Relaxed structures: P63/mmc Co(10-10) on Pnma PtSi(101)

6 cells of Co(10-10) on 2 of PtSi(101), with [1-210] along [010]; the film is strained by +2.0% and −2.5% in the plane and +0.3% along its normal. The learned potential PET-MAD placed the film on the substrate, for up to three pairs of terminations. DFT then relaxed up to 6 Å on each side of the interface, with the rest of the substrate held and the rest of the film rigid, and the same atoms of each slab alone.

The strained slab of P63/mmc Co(10-10) alone (Co72), relaxed in r2SCAN+rVV10:
72
Lattice="7.2123 0 0 0 8.1648 0 0 0 25.6" pbc="T T F"
Co 0.299 1.107 7.152
Co 2.703 1.107 7.152
Co 5.107 1.107 7.152
Co 0.299 5.189 7.152
Co 2.703 5.189 7.152
Co 5.107 5.189 7.152
Co 1.501 3.148 7.792
Co 3.905 3.148 7.792
Co 6.31 3.148 7.792
Co 1.501 7.231 7.792
Co 3.905 7.231 7.792
Co 6.31 7.231 7.792
Co 1.501 1.107 9.207
Co 3.905 1.107 9.207
Co 6.31 1.107 9.207
Co 1.501 5.189 9.207
Co 3.905 5.189 9.207
Co 6.31 5.189 9.207
Co 0.299 3.148 9.953
Co 2.703 3.148 9.953
Co 5.108 3.148 9.953
Co 0.299 7.231 9.953
Co 2.703 7.231 9.953
Co 5.108 7.231 9.953
Co 0.299 1.107 11.363
Co 2.703 1.107 11.363
Co 5.107 1.107 11.363
Co 0.299 5.189 11.363
Co 2.703 5.189 11.363
Co 5.107 5.189 11.363
Co 1.501 3.148 12.103
Co 3.905 3.148 12.103
Co 6.31 3.148 12.103
Co 1.501 7.231 12.103
Co 3.905 7.231 12.103
Co 6.31 7.231 12.103
Co 1.501 1.107 13.514
Co 3.905 1.107 13.514
Co 6.31 1.107 13.514
Co 1.501 5.189 13.514
Co 3.905 5.189 13.514
Co 6.31 5.189 13.514
Co 0.299 3.148 14.228
Co 2.703 3.148 14.228
Co 5.107 3.148 14.228
Co 0.299 7.231 14.228
Co 2.703 7.231 14.228
Co 5.107 7.231 14.228
Co 0.299 1.107 15.656
Co 2.703 1.107 15.656
Co 5.107 1.107 15.656
Co 0.299 5.189 15.656
Co 2.703 5.189 15.656
Co 5.107 5.189 15.656
Co 1.501 3.148 16.37
Co 3.905 3.148 16.37
Co 6.31 3.148 16.37
Co 1.501 7.231 16.37
Co 3.905 7.231 16.37
Co 6.31 7.231 16.37
Co 1.501 1.107 17.798
Co 3.905 1.107 17.798
Co 6.31 1.107 17.798
Co 1.501 5.189 17.798
Co 3.905 5.189 17.798
Co 6.31 5.189 17.798
Co 0.299 3.148 18.512
Co 2.703 3.148 18.512
Co 5.107 3.148 18.512
Co 0.299 7.231 18.512
Co 2.703 7.231 18.512
Co 5.107 7.231 18.512
